Relaxed structures from a DFT study of these cases:
- MoO2Br2 adsorbed on a full inhibitor layer of acetylacetone (enol) (bound by Hacac → C5H7O2* + ½ H2; 3.4 per nm²) on bare TiN(100)
- the reaction MoO2Br2 → MoO2Br* + Br* at a full inhibitor layer of acetylacetone (enol) (bound by Hacac → C5H7O2* + ½ H2; 3.4 per nm²) on bare TiN(100)
- MoO2Br2 adsorbed on a full inhibitor layer of acetylacetone (enol) (bound by Hacac → C5H7O2* + ½ H2; 3.4 per nm²), less one molecule per cell, on bare TiN(100)
- the reaction MoO2Br2 → MoO2Br* + Br* at a full inhibitor layer of acetylacetone (enol) (bound by Hacac → C5H7O2* + ½ H2; 3.4 per nm²), less one molecule per cell, on bare TiN(100)

They can include metastable forms and reference structures, such as a clean host or a free molecule. Learned potentials proposed many of the starting structures, and made any amorphous part.

A slab (Br2C30H42MoN80O14Ti80), relaxed in r2SCAN+rVV10 with the first 80 atoms held:
249
Lattice="13.3585 0 0 0 13.3585 0 0 0 27.5" pbc="T T F"
N 0 0 6
N 6.679 0 6
Ti 4.676 0.668 6
Ti 11.355 0.668 6
N 2.672 1.336 6
N 9.351 1.336 6
Ti 0.668 2.004 6
Ti 7.347 2.004 6
N 5.343 2.672 6
N 12.023 2.672 6
Ti 3.34 3.34 6
Ti 10.019 3.34 6
N 1.336 4.008 6
N 8.015 4.008 6
Ti 6.011 4.676 6
Ti 12.691 4.676 6
N 4.008 5.343 6
N 10.687 5.343 6
Ti 2.004 6.011 6
Ti 8.683 6.011 6
N 0 6.679 6
N 6.679 6.679 6
Ti 4.676 7.347 6
Ti 11.355 7.347 6
N 2.672 8.015 6
N 9.351 8.015 6
Ti 0.668 8.683 6
Ti 7.347 8.683 6
N 5.343 9.351 6
N 12.023 9.351 6
Ti 3.34 10.019 6
Ti 10.019 10.019 6
N 1.336 10.687 6
N 8.015 10.687 6
Ti 6.011 11.355 6
Ti 12.691 11.355 6
N 4.008 12.023 6
N 10.687 12.023 6
Ti 2.004 12.691 6
Ti 8.683 12.691 6
Ti 0 0 8.112
Ti 6.679 0 8.112
N 4.676 0.668 8.112
N 11.355 0.668 8.112
Ti 2.672 1.336 8.112
Ti 9.351 1.336 8.112
N 0.668 2.004 8.112
N 7.347 2.004 8.112
Ti 5.343 2.672 8.112
Ti 12.023 2.672 8.112
N 3.34 3.34 8.112
N 10.019 3.34 8.112
Ti 1.336 4.008 8.112
Ti 8.015 4.008 8.112
N 6.011 4.676 8.112
N 12.691 4.676 8.112
Ti 4.008 5.343 8.112
Ti 10.687 5.343 8.112
N 2.004 6.011 8.112
N 8.683 6.011 8.112
Ti 0 6.679 8.112
Ti 6.679 6.679 8.112
N 4.676 7.347 8.112
N 11.355 7.347 8.112
Ti 2.672 8.015 8.112
Ti 9.351 8.015 8.112
N 0.668 8.683 8.112
N 7.347 8.683 8.112
Ti 5.343 9.351 8.112
Ti 12.023 9.351 8.112
N 3.34 10.019 8.112
N 10.019 10.019 8.112
Ti 1.336 10.687 8.112
Ti 8.015 10.687 8.112
N 6.011 11.355 8.112
N 12.691 11.355 8.112
Ti 4.008 12.023 8.112
Ti 10.687 12.023 8.112
N 2.004 12.691 8.112
N 8.683 12.691 8.112
N 6.675 0.003 10.245
Ti 11.341 0.646 10.235
Ti 4.633 0.664 10.214
Ti 0.703 1.986 10.23
Ti 7.369 2.009 10.239
N 5.341 2.671 10.233
N 12.024 2.669 10.246
Ti 3.304 3.325 10.226
Ti 9.981 3.335 10.227
Ti 6.047 4.677 10.22
Ti 12.725 4.681 10.212
N 4.009 5.336 10.236
N 10.687 5.339 10.238
Ti 1.981 6.017 10.209
Ti 8.658 6.014 10.223
N 13.35 6.686 10.247
Ti 4.678 7.351 10.218
Ti 11.346 7.353 10.22
N 2.679 8.014 10.247
Ti 0.691 8.676 10.215
Ti 7.377 8.671 10.223
N 5.343 9.352 10.238
N 12.021 9.359 10.243
Ti 3.306 10.036 10.218
Ti 9.992 10.044 10.231
Ti 6.027 11.347 10.235
Ti 12.709 11.37 10.247
Ti 2.004 12.693 10.239
Ti 8.704 12.682 10.229
N -0.001 0.003 10.26
N 2.672 1.332 10.277
N 9.353 1.332 10.261
N 1.333 4.006 10.264
N 8.013 4.008 10.272
N 6.674 6.683 10.256
N 9.357 8.017 10.258
N 1.33 10.69 10.279
N 8.011 10.687 10.272
N 4.011 12.018 10.259
N 10.697 12.019 10.277
Ti 5.344 2.674 12.224
Ti 12.019 2.67 12.214
Ti 10.689 5.348 12.211
Ti 4.011 5.35 12.204
Ti 5.342 9.351 12.215
Ti 12.018 9.357 12.218
Ti 6.681 13.344 12.224
N 4.695 0.671 12.296
N 11.363 0.681 12.293
N 0.678 2.032 12.289
N 3.341 3.348 12.328
N 10.033 3.351 12.341
N 5.985 4.674 12.322
N 12.661 4.674 12.313
N 2.01 5.998 12.262
N 8.693 6.003 12.297
N 4.681 7.342 12.296
N 11.35 7.347 12.3
N 0.662 8.689 12.276
N 7.337 8.69 12.296
N 3.352 9.999 12.296
N 10.034 10.014 12.309
N 6.009 11.354 12.347
N 2.007 12.685 12.292
N 8.661 12.691 12.304
Ti 9.334 1.356 12.411
N 7.326 1.993 12.358
Ti 1.322 4.031 12.44
Ti 8.007 4.021 12.449
Ti 6.677 6.68 12.411
Ti 13.355 6.692 12.382
Ti 2.679 7.994 12.387
Ti 9.354 8.006 12.415
N 12.698 11.342 12.351
Ti 3.988 12.02 12.381
Ti 0.015 13.349 12.395
Ti 1.342 10.637 12.504
Ti 8.019 10.669 12.458
Ti 10.672 12.036 12.454
Ti 2.7 1.347 12.599
O 13.295 6.835 14.307
O 2.728 7.792 14.296
O 9.379 7.958 14.347
O 3.933 12.022 14.335
O 3.031 1.283 14.419
O 9.481 1.253 14.36
H 5.513 2.742 14.414
O 7.881 4.109 14.444
O 1.141 4.233 14.399
O 6.635 6.729 14.354
O 8.11 10.589 14.423
O 10.621 12.051 14.415
O 1.491 10.411 14.452
Br 0.16 0.288 14.825
H 3.969 3.543 14.892
H 11.746 2.87 15.121
C 4.703 2.789 15.174
C 4.02 1.458 15.333
H 10.111 3.555 15.254
C 4.647 12.329 15.342
C 10.259 1.408 15.361
H 6.01 10.727 15.429
C 13.04 6.592 15.526
C 10.778 2.786 15.638
C 7.397 4.153 15.622
C 0.655 4.289 15.578
C 6.438 6.476 15.583
C 2.705 7.882 15.561
C 9.322 8.104 15.607
C 1.918 10.267 15.65
C 8.442 10.465 15.647
C 10.959 12.418 15.586
C 4.835 0.308 15.74
H 11.818 8.315 15.828
H 12.465 10.955 15.809
H 7.67 2.054 15.925
H 3.846 6.094 15.858
H 5.176 8.165 15.911
H 1.296 2.307 15.954
H 10.427 6.305 15.965
H 2.075 12.348 15.991
H 7.822 12.486 16.024
C 10.738 0.341 16.112
H 5.195 3.119 16.08
C 13.244 5.34 16.107
H 4.444 10.411 16.147
C 5.23 11.163 16.057
C 6.701 5.237 16.176
C 2.4 9.074 16.213
C 8.958 9.299 16.232
H 5.747 0.505 16.304
H 2.157 5.99 16.325
C 3.03 6.642 16.334
C 12.606 7.767 16.347
C 9.645 6.899 16.44
C 5.971 7.622 16.425
H 0.099 8.445 16.436
C 11.666 11.389 16.413
C 7.644 2.968 16.518
C 1.068 3.209 16.512
H 8.758 6.266 16.505
H 6.803 8.322 16.542
C 1.877 11.447 16.561
C 8.219 11.632 16.569
H 10.999 2.942 16.695
H 10.971 10.582 16.657
H 11.262 0.573 17.03
H 8.618 3.07 17.001
H 1.976 3.534 17.035
H 5.612 11.412 17.038
H 0.882 11.59 16.985
H 9.15 11.93 17.047
H 6.407 5.129 17.213
H 12.973 5.237 17.151
H 6.898 2.895 17.31
H 0.322 2.995 17.276
H 12.275 7.486 17.344
H 2.563 9.097 17.284
H 9.054 9.322 17.311
H 12.075 11.81 17.33
H 3.281 6.853 17.371
H 5.635 7.309 17.41
H 2.575 11.338 17.39
H 7.542 11.359 17.379
Mo 3.617 1.123 17.522
H 9.941 7.168 17.452
O 1.978 0.753 17.758
O 4.078 2.671 18.082
Br 4.892 12.969 19.049

A slab (Br2C30H42MoN80O14Ti80), relaxed in r2SCAN+rVV10 with the first 80 atoms held:
249
Lattice="13.3585 0 0 0 13.3585 0 0 0 27.5" pbc="T T F"
N 0 0 6
N 6.679 0 6
Ti 4.676 0.668 6
Ti 11.355 0.668 6
N 2.672 1.336 6
N 9.351 1.336 6
Ti 0.668 2.004 6
Ti 7.347 2.004 6
N 5.343 2.672 6
N 12.023 2.672 6
Ti 3.34 3.34 6
Ti 10.019 3.34 6
N 1.336 4.008 6
N 8.015 4.008 6
Ti 6.011 4.676 6
Ti 12.691 4.676 6
N 4.008 5.343 6
N 10.687 5.343 6
Ti 2.004 6.011 6
Ti 8.683 6.011 6
N 0 6.679 6
N 6.679 6.679 6
Ti 4.676 7.347 6
Ti 11.355 7.347 6
N 2.672 8.015 6
N 9.351 8.015 6
Ti 0.668 8.683 6
Ti 7.347 8.683 6
N 5.343 9.351 6
N 12.023 9.351 6
Ti 3.34 10.019 6
Ti 10.019 10.019 6
N 1.336 10.687 6
N 8.015 10.687 6
Ti 6.011 11.355 6
Ti 12.691 11.355 6
N 4.008 12.023 6
N 10.687 12.023 6
Ti 2.004 12.691 6
Ti 8.683 12.691 6
Ti 0 0 8.112
Ti 6.679 0 8.112
N 4.676 0.668 8.112
N 11.355 0.668 8.112
Ti 2.672 1.336 8.112
Ti 9.351 1.336 8.112
N 0.668 2.004 8.112
N 7.347 2.004 8.112
Ti 5.343 2.672 8.112
Ti 12.023 2.672 8.112
N 3.34 3.34 8.112
N 10.019 3.34 8.112
Ti 1.336 4.008 8.112
Ti 8.015 4.008 8.112
N 6.011 4.676 8.112
N 12.691 4.676 8.112
Ti 4.008 5.343 8.112
Ti 10.687 5.343 8.112
N 2.004 6.011 8.112
N 8.683 6.011 8.112
Ti 0 6.679 8.112
Ti 6.679 6.679 8.112
N 4.676 7.347 8.112
N 11.355 7.347 8.112
Ti 2.672 8.015 8.112
Ti 9.351 8.015 8.112
N 0.668 8.683 8.112
N 7.347 8.683 8.112
Ti 5.343 9.351 8.112
Ti 12.023 9.351 8.112
N 3.34 10.019 8.112
N 10.019 10.019 8.112
Ti 1.336 10.687 8.112
Ti 8.015 10.687 8.112
N 6.011 11.355 8.112
N 12.691 11.355 8.112
Ti 4.008 12.023 8.112
Ti 10.687 12.023 8.112
N 2.004 12.691 8.112
N 8.683 12.691 8.112
N 0 0.004 10.239
N 6.68 0.009 10.236
Ti 4.641 0.668 10.221
Ti 11.32 0.663 10.216
Ti 0.705 2.007 10.226
Ti 7.381 2.02 10.232
N 5.347 2.672 10.229
N 12.021 2.676 10.244
Ti 3.322 3.33 10.236
Ti 9.98 3.359 10.236
Ti 6.057 4.679 10.219
Ti 12.701 4.698 10.235
N 4.012 5.34 10.24
Ti 1.981 6.021 10.223
Ti 8.677 6.009 10.246
Ti 11.335 7.332 10.25
Ti 4.668 7.352 10.226
Ti 0.692 8.659 10.23
Ti 7.383 8.66 10.216
N 5.345 9.35 10.234
N 12.023 9.343 10.244
Ti 3.308 10.03 10.219
Ti 9.997 10.026 10.218
N 8.01 10.688 10.244
Ti 6.012 11.351 10.212
Ti 12.698 11.35 10.225
Ti 2.028 12.686 10.224
Ti 8.71 12.689 10.213
N 2.673 1.332 10.273
N 9.354 1.341 10.269
N 1.333 4.011 10.252
N 8.014 4.011 10.284
N 10.685 5.342 10.26
N 6.677 6.683 10.263
N 13.347 6.683 10.277
N 2.677 8.014 10.264
N 9.358 8.012 10.282
N 1.329 10.685 10.261
N 4.013 12.018 10.252
N 10.696 12.017 10.251
Ti 5.329 2.663 12.232
Ti 12.032 2.678 12.213
Ti 4.007 5.366 12.215
Ti 5.344 9.349 12.208
Ti 12.03 9.347 12.221
Ti 6.682 13.35 12.202
Ti 13.354 13.352 12.213
N 4.701 0.663 12.321
N 11.387 0.672 12.314
N 0.658 1.993 12.339
N 7.347 1.992 12.334
N 3.353 3.348 12.341
N 10.008 3.322 12.304
N 5.993 4.677 12.3
N 12.68 4.663 12.303
N 2.027 6.012 12.293
N 8.668 6.017 12.293
N 4.679 7.348 12.327
N 11.348 7.364 12.348
N 0.655 8.685 12.308
N 7.336 8.7 12.293
N 3.352 10.008 12.287
N 10.026 10.014 12.282
N 6.009 11.359 12.284
N 12.695 11.354 12.313
N 1.994 12.693 12.302
N 8.679 12.712 12.273
Ti 2.678 1.308 12.45
Ti 1.366 3.986 12.386
Ti 10.666 5.355 12.393
Ti 6.699 6.686 12.437
Ti 2.671 8.031 12.437
Ti 1.337 10.693 12.425
Ti 8.005 10.706 12.377
Ti 4.015 12.017 12.4
Ti 10.684 12.014 12.392
Ti 9.375 1.325 12.455
Ti 0.017 6.66 12.451
Ti 9.343 8.07 12.521
Ti 7.966 3.983 12.63
H 4.73 3.125 14.252
O 1.269 4.132 14.335
O 6.728 6.712 14.342
O 7.949 10.871 14.27
O 4.083 11.931 14.335
O 10.715 11.915 14.322
O 9.627 1.221 14.429
O 0.068 6.655 14.427
O 2.635 8.081 14.387
O 1.331 10.701 14.367
O 2.799 1.182 14.468
H 6.074 1.893 14.517
O 7.573 3.962 14.472
O 9.202 8.296 14.479
Br 10.455 5.214 14.822
H 12.428 2.379 14.882
C 5.532 2.751 14.919
H 0.717 1.793 15.117
C 6.499 3.84 15.307
C 0.452 3.914 15.292
C 6.128 6.385 15.439
C 13.342 2.506 15.482
C 8.034 10.861 15.536
C 11.021 12.168 15.529
C 10.208 1.184 15.565
C 13.1 6.254 15.588
C 2.349 8.183 15.622
C 1.423 10.529 15.623
C 4.292 12.162 15.566
C 3.212 1.069 15.668
H 4.871 8.078 15.681
C 8.838 8.488 15.69
H 4.981 2.38 15.775
H 12.251 10.448 15.813
H 5.593 10.49 15.82
H 6.806 12.586 15.837
C 5.929 5.088 15.853
H 11.723 7.828 15.915
H 3.247 6.27 15.98
H 0.369 12.356 16.007
H 8.513 12.861 16.035
C 10.887 0.074 16.101
H 9.35 3.056 16.054
C 13.288 4.943 16.064
C 3.972 0.009 16.19
H 2.666 3.091 16.155
H 8.48 6.455 16.225
C 5.641 7.546 16.243
C 1.828 9.334 16.228
C 8.381 9.705 16.228
C 7.721 12.142 16.235
C 11.466 10.993 16.343
C 10.128 2.4 16.43
H 11.051 2.975 16.375
H 6.462 8.249 16.379
H 10.618 10.311 16.439
C 4.815 11.016 16.375
H 13.056 2.292 16.51
C 2.622 6.995 16.5
C 12.474 7.278 16.483
H 3.999 10.305 16.527
C 1.096 11.706 16.496
C 2.824 2.138 16.658
H 5.205 4.979 16.656
C 8.918 7.35 16.66
H 2.003 12.292 16.653
H 1.692 6.491 16.767
H 13.239 7.998 16.787
H 9.952 7.092 16.875
H 12.757 4.682 16.971
H 11.22 0.18 17.126
H 4.234 0.093 17.237
H 1.893 1.853 17.155
H 5.258 7.249 17.216
O 7.556 1.715 17.262
H 1.764 9.307 17.31
H 8.274 9.735 17.305
H 5.196 11.327 17.345
H 11.807 11.273 17.336
H 7.63 12.03 17.314
H 3.58 2.251 17.434
Mo 6.967 3.305 17.384
H 12.03 6.831 17.37
H 3.094 7.303 17.433
H 9.957 2.13 17.469
H 0.727 11.398 17.472
H 8.415 7.592 17.594
O 5.467 3.231 18.182
Br 8.528 4.62 18.732

A slab (Br2C25H35MoN80O12Ti80), relaxed in r2SCAN+rVV10 with the first 80 atoms held:
235
Lattice="13.3585 0 0 0 13.3585 0 0 0 27.5" pbc="T T F"
N 0 0 6
N 6.679 0 6
Ti 4.676 0.668 6
Ti 11.355 0.668 6
N 2.672 1.336 6
N 9.351 1.336 6
Ti 0.668 2.004 6
Ti 7.347 2.004 6
N 5.343 2.672 6
N 12.023 2.672 6
Ti 3.34 3.34 6
Ti 10.019 3.34 6
N 1.336 4.008 6
N 8.015 4.008 6
Ti 6.011 4.676 6
Ti 12.691 4.676 6
N 4.008 5.343 6
N 10.687 5.343 6
Ti 2.004 6.011 6
Ti 8.683 6.011 6
N 0 6.679 6
N 6.679 6.679 6
Ti 4.676 7.347 6
Ti 11.355 7.347 6
N 2.672 8.015 6
N 9.351 8.015 6
Ti 0.668 8.683 6
Ti 7.347 8.683 6
N 5.343 9.351 6
N 12.023 9.351 6
Ti 3.34 10.019 6
Ti 10.019 10.019 6
N 1.336 10.687 6
N 8.015 10.687 6
Ti 6.011 11.355 6
Ti 12.691 11.355 6
N 4.008 12.023 6
N 10.687 12.023 6
Ti 2.004 12.691 6
Ti 8.683 12.691 6
Ti 0 0 8.112
Ti 6.679 0 8.112
N 4.676 0.668 8.112
N 11.355 0.668 8.112
Ti 2.672 1.336 8.112
Ti 9.351 1.336 8.112
N 0.668 2.004 8.112
N 7.347 2.004 8.112
Ti 5.343 2.672 8.112
Ti 12.023 2.672 8.112
N 3.34 3.34 8.112
N 10.019 3.34 8.112
Ti 1.336 4.008 8.112
Ti 8.015 4.008 8.112
N 6.011 4.676 8.112
N 12.691 4.676 8.112
Ti 4.008 5.343 8.112
Ti 10.687 5.343 8.112
N 2.004 6.011 8.112
N 8.683 6.011 8.112
Ti 0 6.679 8.112
Ti 6.679 6.679 8.112
N 4.676 7.347 8.112
N 11.355 7.347 8.112
Ti 2.672 8.015 8.112
Ti 9.351 8.015 8.112
N 0.668 8.683 8.112
N 7.347 8.683 8.112
Ti 5.343 9.351 8.112
Ti 12.023 9.351 8.112
N 3.34 10.019 8.112
N 10.019 10.019 8.112
Ti 1.336 10.687 8.112
Ti 8.015 10.687 8.112
N 6.011 11.355 8.112
N 12.691 11.355 8.112
Ti 4.008 12.023 8.112
Ti 10.687 12.023 8.112
N 2.004 12.691 8.112
N 8.683 12.691 8.112
N 0 0.002 10.244
N 6.678 0.005 10.242
Ti 4.64 0.661 10.223
Ti 11.32 0.652 10.226
Ti 0.699 2.005 10.229
Ti 7.377 2.009 10.228
N 5.341 2.674 10.24
N 12.022 2.669 10.239
Ti 3.308 3.335 10.236
Ti 9.991 3.331 10.229
Ti 6.042 4.693 10.218
Ti 12.723 4.683 10.218
N 4.006 5.34 10.246
N 10.688 5.338 10.244
Ti 1.979 6.023 10.231
Ti 8.657 6 10.212
Ti 4.671 7.35 10.232
Ti 11.379 7.34 10.224
N 9.36 8.015 10.237
Ti 0.692 8.674 10.227
Ti 7.344 8.657 10.205
N 12.029 9.349 10.238
N 5.34 9.352 10.238
Ti 3.32 10.03 10.227
Ti 10.026 10.047 10.209
N 8.01 10.689 10.236
Ti 5.99 11.361 10.222
Ti 12.695 11.351 10.23
Ti 2.029 12.681 10.23
Ti 8.712 12.706 10.219
N 2.671 1.334 10.272
N 9.352 1.338 10.269
N 1.336 4.01 10.265
N 8.013 4.006 10.262
N -0.001 6.684 10.262
N 6.672 6.682 10.255
N 2.678 8.015 10.266
N 1.332 10.687 10.265
N 4.01 12.019 10.263
N 10.695 12.021 10.262
Ti 5.337 2.673 12.213
Ti 12.014 2.67 12.212
Ti 4.009 5.355 12.23
Ti 10.682 5.352 12.227
Ti 9.35 8.017 12.215
Ti 5.354 9.346 12.223
Ti 12.018 9.352 12.224
Ti 8.021 10.682 12.211
Ti 13.354 13.346 12.221
Ti 6.679 13.352 12.217
N 4.7 0.675 12.327
N 11.378 0.672 12.332
N 0.651 1.994 12.334
N 7.328 1.993 12.335
N 5.985 4.675 12.307
N 12.661 4.671 12.303
N 2.019 6.007 12.313
N 8.706 6.024 12.312
N 4.683 7.345 12.337
N 0.656 8.684 12.294
N 7.361 8.704 12.326
N 3.358 10.013 12.298
N 10.012 9.997 12.337
N 12.688 11.353 12.331
N 1.988 12.693 12.309
N 8.661 12.68 12.322
Ti 2.671 1.327 12.437
Ti 9.354 1.331 12.439
N 3.353 3.352 12.368
N 10.033 3.354 12.354
Ti 1.338 4 12.406
Ti 8.022 4.007 12.405
Ti 0.009 6.68 12.411
Ti 6.7 6.681 12.402
N 11.334 7.353 12.352
Ti 2.681 8.024 12.434
Ti 1.338 10.682 12.432
N 6.037 11.345 12.351
Ti 4.005 12.018 12.416
Ti 10.68 12.021 12.425
O 7.739 4.134 14.347
O 2.763 1.252 14.427
O 9.47 1.278 14.409
O 1.04 4.115 14.378
O 13.303 6.734 14.39
O 6.755 6.816 14.389
O 2.648 8.077 14.374
O 1.343 10.629 14.366
O 4.037 12.031 14.37
O 10.606 11.983 14.38
H 12.14 2.219 14.852
H 5.479 2.306 14.882
H 0.473 1.8 15.172
H 7.152 1.867 15.226
C 0.065 3.91 15.174
C 6.781 3.98 15.174
C 13.029 2.482 15.447
C 6.362 2.57 15.482
C 12.756 6.291 15.45
C 6.315 6.393 15.501
C 9.801 1.19 15.635
C 3.268 1.26 15.595
C 2.368 8.141 15.612
C 1.388 10.454 15.624
C 10.521 12.145 15.639
C 4.344 12.348 15.559
H 5.961 10.977 15.744
H 9.791 3.321 15.84
H 3.16 3.384 15.792
C 12.709 4.935 15.804
C 6.128 5.036 15.806
H 11.154 7.614 15.895
H 3.508 6.386 16.035
H 13.351 12.018 16.022
H 5.277 8.164 16.078
H 11.598 10.351 16.075
C 4.004 0.207 16.16
C 1.841 9.28 16.242
C 10.229 0.007 16.257
H 1.781 6.208 16.267
C 12.115 7.318 16.33
C 5.105 11.313 16.337
C 3.039 2.498 16.42
C 2.62 6.896 16.411
H 12.757 8.2 16.359
H 9.875 10.266 16.401
H 1.661 12.404 16.42
H 12.728 2.34 16.486
C 9.672 2.436 16.466
H 6.059 2.455 16.522
O 9.153 5.887 16.492
C 5.983 7.45 16.511
H 4.458 10.444 16.489
C 10.753 10.917 16.472
C 0.908 11.61 16.455
H 12.069 4.669 16.637
H 5.541 4.798 16.684
H 6.902 7.998 16.74
H 2.01 2.513 16.786
H 8.673 2.491 16.91
H 4.346 0.354 17.177
H 10.333 0.043 17.334
H 3.705 2.546 17.28
H 10.386 2.453 17.29
H 11.938 6.95 17.339
H 1.743 9.233 17.319
H 5.449 11.676 17.303
H 5.583 7.039 17.436
H 2.724 7.097 17.477
H 10.918 11.144 17.524
H 0.736 11.336 17.495
Mo 9.321 5.775 18.181
O 10.76 4.994 18.646
Br 9.195 8.038 19.106
Br 7.401 4.644 19.2

A slab (Br2C25H35MoN80O12Ti80), relaxed in r2SCAN+rVV10 with the first 80 atoms held:
235
Lattice="13.3585 0 0 0 13.3585 0 0 0 27.5" pbc="T T F"
N 0 0 6
N 6.679 0 6
Ti 4.676 0.668 6
Ti 11.355 0.668 6
N 2.672 1.336 6
N 9.351 1.336 6
Ti 0.668 2.004 6
Ti 7.347 2.004 6
N 5.343 2.672 6
N 12.023 2.672 6
Ti 3.34 3.34 6
Ti 10.019 3.34 6
N 1.336 4.008 6
N 8.015 4.008 6
Ti 6.011 4.676 6
Ti 12.691 4.676 6
N 4.008 5.343 6
N 10.687 5.343 6
Ti 2.004 6.011 6
Ti 8.683 6.011 6
N 0 6.679 6
N 6.679 6.679 6
Ti 4.676 7.347 6
Ti 11.355 7.347 6
N 2.672 8.015 6
N 9.351 8.015 6
Ti 0.668 8.683 6
Ti 7.347 8.683 6
N 5.343 9.351 6
N 12.023 9.351 6
Ti 3.34 10.019 6
Ti 10.019 10.019 6
N 1.336 10.687 6
N 8.015 10.687 6
Ti 6.011 11.355 6
Ti 12.691 11.355 6
N 4.008 12.023 6
N 10.687 12.023 6
Ti 2.004 12.691 6
Ti 8.683 12.691 6
Ti 0 0 8.112
Ti 6.679 0 8.112
N 4.676 0.668 8.112
N 11.355 0.668 8.112
Ti 2.672 1.336 8.112
Ti 9.351 1.336 8.112
N 0.668 2.004 8.112
N 7.347 2.004 8.112
Ti 5.343 2.672 8.112
Ti 12.023 2.672 8.112
N 3.34 3.34 8.112
N 10.019 3.34 8.112
Ti 1.336 4.008 8.112
Ti 8.015 4.008 8.112
N 6.011 4.676 8.112
N 12.691 4.676 8.112
Ti 4.008 5.343 8.112
Ti 10.687 5.343 8.112
N 2.004 6.011 8.112
N 8.683 6.011 8.112
Ti 0 6.679 8.112
Ti 6.679 6.679 8.112
N 4.676 7.347 8.112
N 11.355 7.347 8.112
Ti 2.672 8.015 8.112
Ti 9.351 8.015 8.112
N 0.668 8.683 8.112
N 7.347 8.683 8.112
Ti 5.343 9.351 8.112
Ti 12.023 9.351 8.112
N 3.34 10.019 8.112
N 10.019 10.019 8.112
Ti 1.336 10.687 8.112
Ti 8.015 10.687 8.112
N 6.011 11.355 8.112
N 12.691 11.355 8.112
Ti 4.008 12.023 8.112
Ti 10.687 12.023 8.112
N 2.004 12.691 8.112
N 8.683 12.691 8.112
N 0 0.001 10.244
N 6.678 0.005 10.242
Ti 4.64 0.662 10.223
Ti 11.32 0.652 10.226
Ti 0.699 2.004 10.229
Ti 7.377 2.009 10.228
N 5.342 2.674 10.24
N 12.022 2.669 10.239
Ti 3.309 3.336 10.235
Ti 9.991 3.332 10.229
Ti 6.043 4.693 10.219
Ti 12.723 4.682 10.217
N 4.006 5.341 10.246
N 10.688 5.339 10.244
Ti 1.978 6.022 10.23
Ti 8.657 6 10.213
Ti 11.378 7.341 10.225
Ti 4.672 7.35 10.232
N 9.36 8.015 10.237
Ti 0.692 8.674 10.227
Ti 7.344 8.656 10.205
N 12.03 9.349 10.238
N 5.34 9.352 10.237
Ti 3.321 10.03 10.227
Ti 10.026 10.047 10.209
N 8.01 10.689 10.236
Ti 5.99 11.361 10.223
Ti 12.696 11.35 10.231
Ti 2.03 12.682 10.23
Ti 8.712 12.706 10.219
N 2.671 1.334 10.271
N 9.352 1.338 10.27
N 1.336 4.01 10.265
N 8.014 4.006 10.263
N 6.672 6.681 10.256
N 13.357 6.684 10.262
N 2.678 8.015 10.266
N 1.333 10.687 10.266
N 4.01 12.019 10.264
N 10.695 12.021 10.262
Ti 5.338 2.674 12.213
Ti 12.013 2.67 12.211
Ti 4.008 5.355 12.229
Ti 10.682 5.351 12.228
Ti 9.35 8.017 12.215
Ti 5.354 9.346 12.223
Ti 12.018 9.352 12.224
Ti 8.021 10.683 12.21
Ti 13.354 13.346 12.221
Ti 6.679 13.352 12.217
N 4.7 0.676 12.327
N 11.378 0.671 12.331
N 0.651 1.994 12.334
N 7.328 1.993 12.334
N 5.985 4.675 12.308
N 12.662 4.671 12.302
N 2.019 6.007 12.313
N 8.707 6.024 12.315
N 4.683 7.345 12.336
N 0.657 8.684 12.294
N 7.361 8.704 12.326
N 3.359 10.014 12.297
N 10.012 9.997 12.337
N 12.688 11.353 12.333
N 1.989 12.693 12.309
N 8.661 12.68 12.321
Ti 2.671 1.328 12.437
Ti 9.354 1.33 12.439
N 3.353 3.353 12.366
N 10.033 3.354 12.354
Ti 1.337 4 12.404
Ti 8.022 4.007 12.406
Ti 0.009 6.68 12.408
Ti 6.699 6.681 12.404
N 11.334 7.353 12.351
Ti 2.683 8.025 12.433
Ti 1.34 10.683 12.433
N 6.038 11.345 12.351
Ti 4.005 12.019 12.417
Ti 10.68 12.021 12.425
O 7.738 4.129 14.348
O 2.763 1.256 14.424
O 9.47 1.277 14.41
O 1.037 4.115 14.379
O 13.297 6.734 14.389
O 6.758 6.813 14.391
O 2.653 8.079 14.371
O 1.346 10.626 14.37
O 4.036 12.034 14.371
O 10.604 11.981 14.381
H 12.137 2.21 14.849
H 5.473 2.314 14.882
H 0.472 1.799 15.166
H 7.145 1.863 15.224
C 0.057 3.908 15.169
C 6.784 3.978 15.179
C 13.026 2.478 15.442
C 12.741 6.287 15.443
C 6.359 2.57 15.483
C 6.333 6.394 15.51
C 9.8 1.189 15.636
C 3.264 1.265 15.594
C 2.329 8.114 15.6
C 1.369 10.434 15.626
C 10.514 12.142 15.639
C 4.322 12.344 15.567
H 9.836 3.318 15.842
H 3.214 3.39 15.781
C 12.692 4.929 15.792
C 6.144 5.037 15.819
H 5.925 10.961 15.784
H 1.929 6.064 15.937
H 11.119 7.586 15.883
H 13.34 12.005 16.029
H 5.325 8.179 16.102
H 11.581 10.343 16.077
C 3.985 0.206 16.166
H 3.591 6.515 16.233
C 1.793 9.244 16.236
C 10.223 0.004 16.258
C 12.086 7.309 16.318
H 12.713 8.201 16.341
C 3.05 2.512 16.409
C 2.56 6.847 16.368
H 9.856 10.266 16.399
C 5.056 11.299 16.356
H 1.649 12.374 16.441
H 12.728 2.336 16.482
C 9.678 2.436 16.465
H 6.054 2.451 16.523
O 9.148 5.875 16.498
C 6.026 7.454 16.524
H 4.4 10.433 16.486
C 10.738 10.912 16.472
C 0.891 11.584 16.464
H 12.048 4.661 16.621
H 2.012 2.562 16.748
H 5.565 4.803 16.703
H 6.956 7.989 16.741
H 8.667 2.517 16.877
H 4.317 0.349 17.186
H 10.325 0.039 17.335
H 10.367 2.436 17.309
H 3.696 2.545 17.285
H 11.917 6.943 17.329
H 1.664 9.179 17.308
H 5.377 11.653 17.334
H 2.341 6.948 17.43
H 5.635 7.05 17.456
H 10.901 11.138 17.524
H 0.711 11.303 17.501
Mo 9.325 5.75 18.185
O 10.766 4.965 18.634
Br 9.21 8.005 19.13
Br 7.412 4.613 19.209
